Relaxed crystal structures

Li5Ni7O12 (C2), relaxed in r2SCAN:
{"group": "C2", "cell": {"a": 4.997, "b": 8.559, "c": 9.539, "beta": 99.19}, "sites": [["Li", "2a", 0, 0, 0], ["Li", "4c", 0.241, 0.8276, 0.2452], ["Li", "4c", 0.2469, 0.0029, 0.7544], ["Ni", "2a", 0, 0.331, 0], ["Ni", "2a", 0, 0.6625, 0], ["Ni", "2b", 0, 0.1593, 0.5], ["Ni", "2b", 0, 0.4948, 0.5], ["Ni", "2b", 0, 0.8239, 0.5], ["Ni", "4c", 0.2473, 0.1591, 0.246], ["O", "4c", 0.1129, 0.6638, 0.3736], ["O", "4c", 0.1052, 0.5003, 0.8863], ["O", "4c", 0.1203, 0.0026, 0.3842], ["O", "4c", 0.1097, 0.179, 0.8798], ["O", "4c", 0.1495, 0.3162, 0.3933], ["O", "4c", 0.147, 0.8181, 0.8918]]}

Li5Ni7O12 (P1), relaxed in r2SCAN:
{"group": "P1", "cell": {"a": 4.917, "b": 4.968, "c": 9.545, "alpha": 95.22, "beta": 93.59, "gamma": 118.22}, "sites": [["Li", "1a", 0, 0, 0], ["Li", "1a", 0.1527, 0.8204, 0.4885], ["Li", "1a", 0.4666, 0.4832, 0.4851], ["Li", "1a", 0.6483, 0.3086, 0.9995], ["Li", "1a", 0.8193, 0.1604, 0.4882], ["Ni", "1a", 0.0694, 0.4071, 0.2451], ["Ni", "1a", 0.2333, 0.2416, 0.7402], ["Ni", "1a", 0.3198, 0.6563, 0.9946], ["Ni", "1a", 0.4062, 0.0752, 0.2468], ["Ni", "1a", 0.5631, 0.9064, 0.7402], ["Ni", "1a", 0.738, 0.7398, 0.2444], ["Ni", "1a", 0.9035, 0.5783, 0.7406], ["O", "1a", 0.0202, 0.681, 0.1299], ["O", "1a", 0.1082, 0.1322, 0.3572], ["O", "1a", 0.1791, 0.5409, 0.6245], ["O", "1a", 0.2915, 0.9441, 0.8639], ["O", "1a", 0.343, 0.3654, 0.1231], ["O", "1a", 0.4604, 0.7799, 0.3594], ["O", "1a", 0.517, 0.1873, 0.6334], ["O", "1a", 0.5916, 0.6079, 0.8452], ["O", "1a", 0.6829, 0.0002, 0.1209], ["O", "1a", 0.7838, 0.4563, 0.3535], ["O", "1a", 0.8745, 0.882, 0.6394], ["O", "1a", 0.9641, 0.3088, 0.8561]]}

Sr3Ti3O8 (P4/mmm), relaxed in r2SCAN:
{"group": "P4/mmm", "cell": {"a": 3.914, "c": 11.622}, "sites": [["Sr", "1b", 0, 0, 0.5], ["Sr", "2g", 0, 0, 0.1641], ["Ti", "1c", 0.5, 0.5, 0], ["Ti", "2h", 0.5, 0.5, 0.3338], ["O", "2f", 0, 0.5, 0], ["O", "2h", 0.5, 0.5, 0.1725], ["O", "4i", 0, 0.5, 0.3512]]}
